Relaxed crystal structures

ZnNiZrO5 (P4/nmm), relaxed in r2SCAN+U:
{"group": "P4/nmm", "origin": 2, "cell": {"a": 3.959, "c": 13.863}, "sites": [["Zn", "2a", 0.75, 0.25, 0], ["Ni", "2c", 0.25, 0.25, 0.4647], ["Zr", "2c", 0.25, 0.25, 0.1914], ["O", "2b", 0.75, 0.25, 0.5], ["O", "2c", 0.25, 0.25, 0.0172], ["O", "2c", 0.25, 0.25, 0.333], ["O", "4f", 0.75, 0.25, 0.1503]]}

ZnNiZrO5 (Pbam), relaxed in r2SCAN+U:
{"group": "Pbam", "cell": {"a": 6.8, "b": 8.291, "c": 5.713}, "sites": [["Zr", "4g", 0.1207, 0.1681, 0], ["Ni", "4f", 0, 0.5, 0.2491], ["Zn", "4h", 0.4025, 0.3431, 0.5], ["O", "4e", 0, 0, 0.2362], ["O", "4g", 0.1644, 0.4348, 0], ["O", "4h", 0.1428, 0.4271, 0.5], ["O", "8i", 0.3813, 0.201, 0.2252]]}

ZnNiZrO5 (P-1), relaxed in r2SCAN+U:
{"group": "P-1", "cell": {"a": 5.072, "b": 5.413, "c": 12.107, "alpha": 83.1, "beta": 90.76, "gamma": 90.48}, "sites": [["Ni", "2i", 0.0089, 0.3191, 0.0947], ["Ni", "2i", 0.5068, 0.1713, 0.194], ["Zn", "2i", -0.0192, 0.7698, 0.1982], ["Zn", "2i", 0.5037, 0.7548, 0.0758], ["Zr", "2i", 0.0342, 0.2914, 0.4026], ["Zr", "2i", 0.4575, 0.7867, 0.4066], ["O", "2i", 0.3204, 0.4594, 0.1423], ["O", "2i", 0.8388, 0.3086, 0.2369], ["O", "2i", 0.8725, 0.6383, 0.0535], ["O", "2i", 0.2095, 0.0351, 0.1317], ["O", "2i", 0.6891, 0.1533, 0.064], ["O", "2i", 0.6218, 0.8465, 0.2415], ["O", "2i", 0.3521, 0.1567, 0.3304], ["O", "2i", 0.1404, 0.651, 0.3348], ["O", "2i", 0.7593, 0.023, 0.4768], ["O", "2i", 0.7396, 0.5237, 0.4726]]}

ZnNiZrO5 (P-1), relaxed in r2SCAN+U:
{"group": "P-1", "cell": {"a": 5.045, "b": 5.394, "c": 24.358, "alpha": 95.35, "beta": 90.38, "gamma": 90.33}, "sites": [["Ni", "2i", -0.0007, 0.3652, 0.0466], ["Ni", "2i", 0.5002, 0.2711, 0.0978], ["Ni", "2i", 0.5075, 0.0008, 0.1917], ["Ni", "2i", 0.0051, 0.9012, 0.2412], ["Zn", "2i", -0.0021, 0.8435, 0.1064], ["Zn", "2i", 0.5056, 0.7933, 0.0395], ["Zn", "2i", 0.4811, 0.4957, 0.2431], ["Zn", "2i", 0.0041, 0.4306, 0.1835], ["Zr", "2i", 0.5316, 0.1192, 0.3452], ["Zr", "2i", 0.9545, 0.6157, 0.3468], ["Zr", "2i", 0.4591, 0.6388, 0.4418], ["Zr", "2i", 0.0365, 0.1384, 0.4417], ["O", "2i", 0.3026, 0.5371, 0.0746], ["O", "2i", 0.8247, 0.4463, 0.1126], ["O", "2i", 0.8717, 0.6684, 0.0259], ["O", "2i", 0.1971, 0.0979, 0.0699], ["O", "2i", 0.6738, 0.1906, 0.0314], ["O", "2i", 0.6291, 0.9697, 0.1189], ["O", "2i", 0.817, 0.166, 0.2159], ["O", "2i", 0.3354, 0.0605, 0.2624], ["O", "2i", 0.3709, 0.3016, 0.1709], ["O", "2i", 0.7085, 0.7329, 0.2102], ["O", "2i", 0.1875, 0.821, 0.1761], ["O", "2i", 0.1208, 0.5989, 0.2651], ["O", "2i", 0.8518, 0.9516, 0.309], ["O", "2i", 0.6323, 0.4509, 0.312], ["O", "2i", 0.2592, 0.8875, 0.3831], ["O", "2i", 0.2312, 0.3845, 0.3831], ["O", "2i", 0.7475, 0.8592, 0.4048], ["O", "2i", 0.744, 0.356, 0.4066], ["O", "2i", 0.1884, 0.8468, 0.4868], ["O", "2i", 0.3101, 0.3473, 0.4872]]}

ZnNiZrO5 (Cc), relaxed in r2SCAN+U:
{"group": "Cc", "cell": {"a": 10.653, "b": 4.998, "c": 6.774, "beta": 113.33}, "sites": [["Ni", "4a", 0, -0.0268, 0], ["Zr", "4a", 0.1374, 0.4661, 0.2903], ["Zn", "4a", -0.1613, 0.4914, -0.2675], ["O", "4a", -0.0069, 0.1567, 0.243], ["O", "4a", 0.1001, 0.2719, -0.0124], ["O", "4a", -0.0724, -0.3537, 0.0396], ["O", "4a", 0.1708, -0.2103, 0.1123], ["O", "4a", -0.1695, 0.135, -0.1414]]}

MgNiZrO5 (Cc), no spin, relaxed in r2SCAN+U:
{"group": "Cc", "cell": {"a": 10.773, "b": 4.953, "c": 6.809, "beta": 113.83}, "sites": [["Ni", "4a", 0, -0.0248, 0], ["Zr", "4a", 0.1408, 0.4695, 0.2872], ["Mg", "4a", -0.1524, 0.5028, -0.2643], ["O", "4a", -0.0079, 0.1637, 0.2439], ["O", "4a", 0.0975, 0.2779, -0.0157], ["O", "4a", -0.0714, -0.3482, 0.0413], ["O", "4a", 0.1709, -0.2046, 0.1149], ["O", "4a", -0.1689, 0.1405, -0.1411]]}

ZnNiZrO5 (P2/c), relaxed in r2SCAN+U:
{"group": "P2/c", "cell": {"a": 4.979, "b": 5.79, "c": 13.008, "beta": 112.7}, "sites": [["Zr", "2e", 0, 0.1301, 0.25], ["Zr", "2f", 0.5, 0.6275, 0.25], ["Ni", "4g", 0.2878, 0.9349, 0.046], ["Zn", "4g", 0.8182, 0.5432, 0.0617], ["O", "4g", 0.0699, 0.2027, 0.0116], ["O", "4g", 0.6549, 0.0828, 0.0917], ["O", "4g", 0.4609, 0.6397, 0.0803], ["O", "4g", 0.2347, 0.9267, 0.1825], ["O", "4g", 0.1462, 0.4272, 0.1924]]}

ZnGeO3 (R-3), relaxed in r2SCAN+U:
{"group": "R-3", "cell": {"a": 4.966, "c": 13.853}, "sites": [["Zn", "6c", 0, 0, 0.3675], ["Ge", "6c", 0, 0, 0.1563], ["O", "18f", 0.3183, 0.0282, 0.2429]]}

ZnZrGeO5 (Pbam), relaxed in r2SCAN+U:
{"group": "Pbam", "cell": {"a": 6.918, "b": 8.357, "c": 5.758}, "sites": [["Zr", "4g", 0.1191, 0.1661, 0], ["Ge", "4f", 0, 0.5, 0.2538], ["Zn", "4h", 0.4015, 0.3426, 0.5], ["O", "4e", 0, 0, 0.2355], ["O", "4g", 0.1641, 0.4298, 0], ["O", "4h", 0.1444, 0.4216, 0.5], ["O", "8i", 0.3767, 0.1974, 0.2233]]}

ZnNiZrO5 (P212121), relaxed in r2SCAN+U:
{"group": "P2_12_12_1", "cell": {"a": 5.647, "b": 10.043, "c": 11.853}, "sites": [["Zn", "4a", 0.2232, 0.2452, 0.2996], ["Zn", "4a", 0.2469, 0.753, 0.5614], ["Ni", "4a", 0.0272, 0.0542, 0.486], ["Ni", "4a", 0.0287, 0.4447, 0.5091], ["Zr", "4a", 0.2386, 0.0971, 0.7837], ["Zr", "4a", 0.248, 0.4263, 0.801], ["O", "4a", 0.0066, 0.7612, 0.6863], ["O", "4a", 0.0243, 0.065, 0.6442], ["O", "4a", 0.0295, 0.4109, 0.3494], ["O", "4a", 0.0287, 0.7446, 0.3284], ["O", "4a", 0.0356, 0.06, 0.3254], ["O", "4a", 0.0386, 0.47, 0.6646], ["O", "4a", 0.1965, 0.802, 0.9621], ["O", "4a", 0.2003, 0.6944, 0.0353], ["O", "4a", 0.2394, 0.0806, 0.9775], ["O", "4a", 0.2406, 0.4198, 0.9857]]}
